Relaxed structures: P42/mnm MoO2(100) on P4/nmm CaHBr(001)

8 cells of MoO2(100) on 7 of CaHBr(001), with [001] along [110]; the film is strained by +0.4% and −3.2% in the plane and +1.8% along its normal. The learned potential PET-MAD placed the film on the substrate, for up to three pairs of terminations. DFT then relaxed up to 6 Å on each side of the interface, with the rest of the substrate held and the rest of the film rigid, and the same atoms of each slab alone.

The interface (42 Br, 42 Ca, 42 H, 40 Mo and 80 O atoms), relaxed in r2SCAN+rVV10:
246
Lattice="3.8405 3.8405 0 -15.362 11.5215 0 0 0 50.4" pbc="T T F"
Br -1.922 3.845 7.085
Br 1.919 3.845 7.085
Br -9.603 7.685 7.085
Br -5.762 7.685 7.085
Br -1.922 7.685 7.085
Br -13.443 11.526 7.085
Br -9.603 11.526 7.085
Ca -0.001 1.923 8.442
Ca -7.682 5.763 8.442
Ca -3.842 5.763 8.442
Ca -0.001 5.763 8.442
Ca -11.523 9.604 8.442
Ca -7.682 9.604 8.442
Ca -11.523 13.444 8.442
H -0.001 0.002 9.729
H -1.927 1.922 9.728
H 1.914 1.922 9.728
H -3.841 3.843 9.729
H -0.001 3.843 9.729
H -5.767 5.762 9.728
H -1.927 5.762 9.728
H -7.682 7.683 9.729
H -3.841 7.683 9.729
H -9.608 9.603 9.728
H -5.767 9.603 9.728
H -11.522 11.524 9.729
H -7.681 11.524 9.729
H -9.608 13.443 9.728
Ca -1.926 3.843 11.022
Ca 1.914 3.843 11.022
Ca -9.607 7.683 11.022
Ca -5.767 7.683 11.022
Ca -1.926 7.683 11.022
Ca -13.448 11.524 11.022
Ca -9.607 11.524 11.022
Br 0 1.92 12.322
Br -7.681 5.761 12.322
Br -3.841 5.761 12.322
Br 0 5.761 12.322
Br -11.521 9.601 12.322
Br -7.681 9.601 12.322
Br -11.522 13.442 12.322
Br -1.92 3.84 14.994
Br 1.92 3.841 14.994
Br -9.601 7.681 14.994
Br -5.761 7.681 14.994
Br -1.92 7.681 14.994
Br -13.442 11.521 14.994
Br -9.601 11.521 14.994
Ca 0 1.92 16.305
Ca -7.681 5.761 16.305
Ca -3.841 5.761 16.305
Ca 0 5.761 16.305
Ca -11.521 9.601 16.305
Ca -7.681 9.601 16.305
Ca -11.522 13.442 16.305
H 0 0 17.598
H -1.92 1.92 17.598
H 1.92 1.92 17.598
H -3.841 3.841 17.598
H 0 3.841 17.598
H -5.761 5.761 17.598
H -1.92 5.761 17.598
H -7.681 7.681 17.598
H -3.841 7.681 17.598
H -9.601 9.601 17.598
H -5.761 9.601 17.598
H -11.521 11.521 17.598
H -7.681 11.521 17.598
H -9.601 13.442 17.598
Ca -1.92 3.84 18.891
Ca 1.92 3.841 18.891
Ca -9.601 7.681 18.891
Ca -5.761 7.681 18.891
Ca -1.92 7.681 18.891
Ca -13.442 11.521 18.891
Ca -9.601 11.521 18.891
Br 0 1.92 20.202
Br -7.681 5.761 20.202
Br -3.841 5.761 20.202
Br 0 5.761 20.202
Br -11.521 9.601 20.202
Br -7.681 9.601 20.202
Br -11.522 13.442 20.202
Br -1.92 3.84 22.874
Br 1.92 3.841 22.874
Br -9.601 7.681 22.874
Br -5.761 7.681 22.874
Br -1.92 7.681 22.874
Br -13.442 11.521 22.874
Br -9.601 11.521 22.874
Ca -0.007 1.916 24.183
Ca -3.846 5.755 24.172
Ca -0.004 5.753 24.18
Ca -11.528 9.595 24.193
Ca -7.686 9.595 24.162
Ca -3.846 9.594 24.193
Ca -11.527 13.436 24.164
H -1.931 1.911 25.457
H -3.849 3.835 25.47
H -0.008 3.833 25.458
H -5.76 5.751 25.461
H -1.931 5.752 25.47
H -7.691 7.684 25.468
H -3.848 7.661 25.459
H -9.595 9.59 25.461
H -5.783 9.592 25.467
H -11.531 11.526 25.454
H -7.688 11.496 25.46
H -13.444 13.434 25.465
H -9.624 13.434 25.452
H -11.531 15.347 25.465
Ca -1.932 3.83 26.746
Ca 1.913 3.825 26.748
Ca -9.614 7.671 26.74
Ca -1.929 7.667 26.744
Ca -13.455 11.513 26.733
Ca -9.614 11.51 26.742
Ca -5.774 7.669 26.752
Br -11.55 9.588 27.992
Br -3.853 9.571 28.013
Br -0.033 1.915 28.057
Br 0.003 5.723 28.071
Br -3.87 5.758 28.122
Br -11.522 13.411 28.123
Br -7.705 9.588 28.16
O 1.468 1.922 30.907
O -3.897 3.431 30.936
O 3.295 3.866 30.925
O -1.937 5.236 30.904
O -7.231 6.795 30.939
O -5.313 8.603 30.911
O -10.597 10.089 30.928
O -8.646 12.027 30.918
Mo -0.695 5.948 32.19
Mo -4.071 9.331 32.178
Mo -9.319 10.755 32.201
Mo -14.605 12.198 32.192
Mo 2.608 2.657 32.257
Mo -2.675 4.102 32.259
Mo -6.013 7.446 32.282
Mo -11.311 8.9 32.258
O -2.675 2.231 32.88
O -0.797 4.079 32.87
O -6.062 5.558 32.88
O -4.119 7.474 32.869
O -9.44 8.889 32.881
O -7.451 10.866 32.873
O -12.737 12.304 32.875
O -10.886 14.176 32.88
O -0.096 1.518 33.575
O 1.708 3.551 33.633
O -1.544 6.803 33.567
O -6.926 8.354 33.634
O -12.21 9.793 33.635
O -4.893 10.155 33.593
O -10.17 11.599 33.582
O -3.56 4.986 33.65
Mo -1.83 1.526 34.627
Mo -0.111 3.25 34.626
Mo -5.385 4.692 34.628
Mo -3.271 6.811 34.627
Mo -8.745 8.054 34.631
Mo -6.629 10.172 34.631
Mo -11.909 11.611 34.627
Mo -10.186 13.333 34.63
O 0.192 5.068 35.536
O -5.092 6.512 35.543
O -8.45 9.873 35.538
O -13.727 11.311 35.538
O -1.802 3.219 35.637
O -10.442 8.026 35.636
O -3.24 8.503 35.63
O -11.882 13.304 35.636
O 0.856 2.447 36.076
O -4.428 3.885 36.078
O 2.813 4.404 36.077
O -2.468 5.848 36.078
O -7.78 7.259 36.082
O -5.841 9.2 36.083
O -11.11 10.647 36.079
O -9.228 12.529 36.08
Mo 0.688 0.733 37.111
Mo 2.608 2.653 37.111
Mo -2.672 4.094 37.111
Mo -0.752 6.014 37.111
Mo -6.033 7.454 37.111
Mo -11.313 8.894 37.111
Mo -4.113 9.374 37.111
Mo -9.393 10.814 37.111
O -2.892 2.386 38.194
O -0.972 4.306 38.194
O -6.253 5.746 38.194
O -4.332 7.666 38.194
O -9.613 9.106 38.194
O -7.693 11.027 38.194
O -12.973 12.467 38.194
O -11.053 14.387 38.194
O -0.244 1.658 38.576
O 1.677 3.578 38.576
O -3.604 5.018 38.576
O -1.684 6.939 38.576
O -6.965 8.379 38.576
O -12.245 9.819 38.576
O -5.044 10.299 38.576
O -10.325 11.739 38.576
Mo -0.049 3.386 39.581
Mo -5.329 4.827 39.581
Mo 1.872 5.307 39.581
Mo -3.409 6.747 39.581
Mo -8.69 8.187 39.581
Mo -6.769 10.107 39.581
Mo -12.05 11.547 39.581
Mo -10.13 13.468 39.581
O -1.762 3.176 40.718
O 0.159 5.097 40.718
O -5.122 6.537 40.718
O -10.403 7.977 40.718
O -3.202 8.457 40.718
O -8.482 9.897 40.718
O -13.763 11.338 40.718
O -11.843 13.258 40.718
O 0.827 2.507 41.196
O -4.453 3.947 41.196
O 2.748 4.427 41.196
O -2.533 5.867 41.196
O -7.814 7.308 41.196
O -5.894 9.228 41.196
O -11.174 10.668 41.196
O -9.254 12.588 41.196
Mo 0.691 0.727 42.054
Mo 2.611 2.647 42.054
Mo -2.669 4.088 42.054
Mo -0.749 6.008 42.054
Mo -6.03 7.448 42.054
Mo -11.31 8.888 42.054
Mo -4.109 9.368 42.054
Mo -9.39 10.809 42.054
O -3.488 2.983 43.382
O -1.568 4.903 43.382
O -6.848 6.344 43.382
O -4.928 8.264 43.382
O -10.209 9.704 43.382
O -8.289 11.624 43.382
O -13.569 13.064 43.382
O -11.649 14.985 43.382

The strained slab of P42/mnm MoO2(100) alone (40 Mo and 80 O atoms), relaxed in r2SCAN+rVV10:
120
Lattice="3.8405 3.8405 0 -15.362 11.5215 0 0 0 25.92" pbc="T T F"
O 1.395 1.854 6.795
O -3.895 3.286 6.796
O 3.263 3.73 6.797
O -2.01 5.177 6.797
O -7.292 6.619 6.797
O -5.336 8.567 6.795
O -10.614 10.006 6.793
O -8.731 11.899 6.797
Mo -2.724 4.002 8.137
Mo -0.736 5.857 8.075
Mo -6.018 7.298 8.074
Mo -11.297 8.738 8.073
Mo -4.164 9.283 8.136
Mo -9.444 10.723 8.136
Mo -14.678 12.119 8.059
Mo -12.787 14.066 8.154
O -2.711 2.13 8.757
O -0.851 3.989 8.758
O -6.133 5.431 8.757
O -4.152 7.411 8.756
O -9.432 8.85 8.755
O -7.571 10.712 8.757
O -12.825 12.178 8.756
O -10.898 14.106 8.757
O -12.15 9.591 9.448
O -0.141 1.422 9.472
O 1.665 3.455 9.508
O -3.619 4.898 9.516
O -1.581 6.702 9.46
O -6.862 8.143 9.46
O -5.059 10.177 9.517
O -10.329 11.608 9.528
Mo -1.877 1.433 10.511
Mo -0.154 3.157 10.511
Mo -5.436 4.596 10.51
Mo -3.316 6.714 10.509
Mo -8.597 8.155 10.509
Mo -6.876 9.877 10.51
Mo -12.154 11.319 10.509
Mo -10.038 13.435 10.508
O 0.142 4.979 11.416
O -5.136 6.416 11.417
O -10.417 7.856 11.417
O -11.859 13.14 11.423
O -1.851 3.131 11.514
O -3.291 8.411 11.514
O -8.571 9.85 11.515
O -13.851 11.29 11.508
O 0.816 2.365 11.961
O -4.473 3.795 11.961
O 2.756 4.306 11.961
O -2.514 5.753 11.959
O -7.794 7.191 11.958
O -5.912 9.075 11.96
O -11.195 10.513 11.959
O -9.233 12.474 11.958
Mo 0.642 0.64 12.992
Mo 2.563 2.56 12.992
Mo -2.718 4 12.992
Mo -0.798 5.921 12.992
Mo -6.079 7.361 12.992
Mo -11.359 8.801 12.992
Mo -4.158 9.281 12.992
Mo -9.439 10.721 12.992
O -2.938 2.292 14.075
O -1.018 4.213 14.075
O -6.298 5.653 14.075
O -4.378 7.573 14.075
O -9.659 9.013 14.075
O -7.738 10.934 14.075
O -13.019 12.374 14.075
O -11.099 14.294 14.075
O -0.289 1.565 14.457
O 1.631 3.485 14.457
O -3.65 4.925 14.457
O -1.729 6.845 14.457
O -7.01 8.286 14.457
O -12.291 9.726 14.457
O -5.09 10.206 14.457
O -10.371 11.646 14.457
Mo -0.094 3.293 15.463
Mo -5.375 4.734 15.463
Mo 1.826 5.213 15.463
Mo -3.455 6.654 15.463
Mo -8.736 8.094 15.463
Mo -6.815 10.014 15.463
Mo -12.096 11.454 15.463
Mo -10.176 13.375 15.463
O -1.807 3.083 16.599
O 0.113 5.004 16.599
O -5.168 6.444 16.599
O -10.448 7.884 16.599
O -3.248 8.364 16.599
O -8.528 9.804 16.599
O -13.809 11.244 16.599
O -11.889 13.165 16.599
O 0.782 2.414 17.077
O -4.499 3.854 17.077
O 2.702 4.334 17.077
O -2.579 5.774 17.077
O -7.859 7.214 17.077
O -5.939 9.135 17.077
O -11.22 10.575 17.077
O -9.3 12.495 17.077
Mo -2.715 3.994 17.935
Mo -0.795 5.915 17.935
Mo -6.075 7.355 17.935
Mo -11.356 8.795 17.935
Mo -4.155 9.275 17.935
Mo -9.436 10.715 17.935
Mo -14.716 12.156 17.935
Mo -12.796 14.076 17.935
O -3.534 2.89 19.263
O -1.613 4.81 19.263
O -6.894 6.25 19.263
O -4.974 8.171 19.263
O -10.255 9.611 19.263
O -8.334 11.531 19.263
O -13.615 12.971 19.263
O -11.695 14.892 19.263
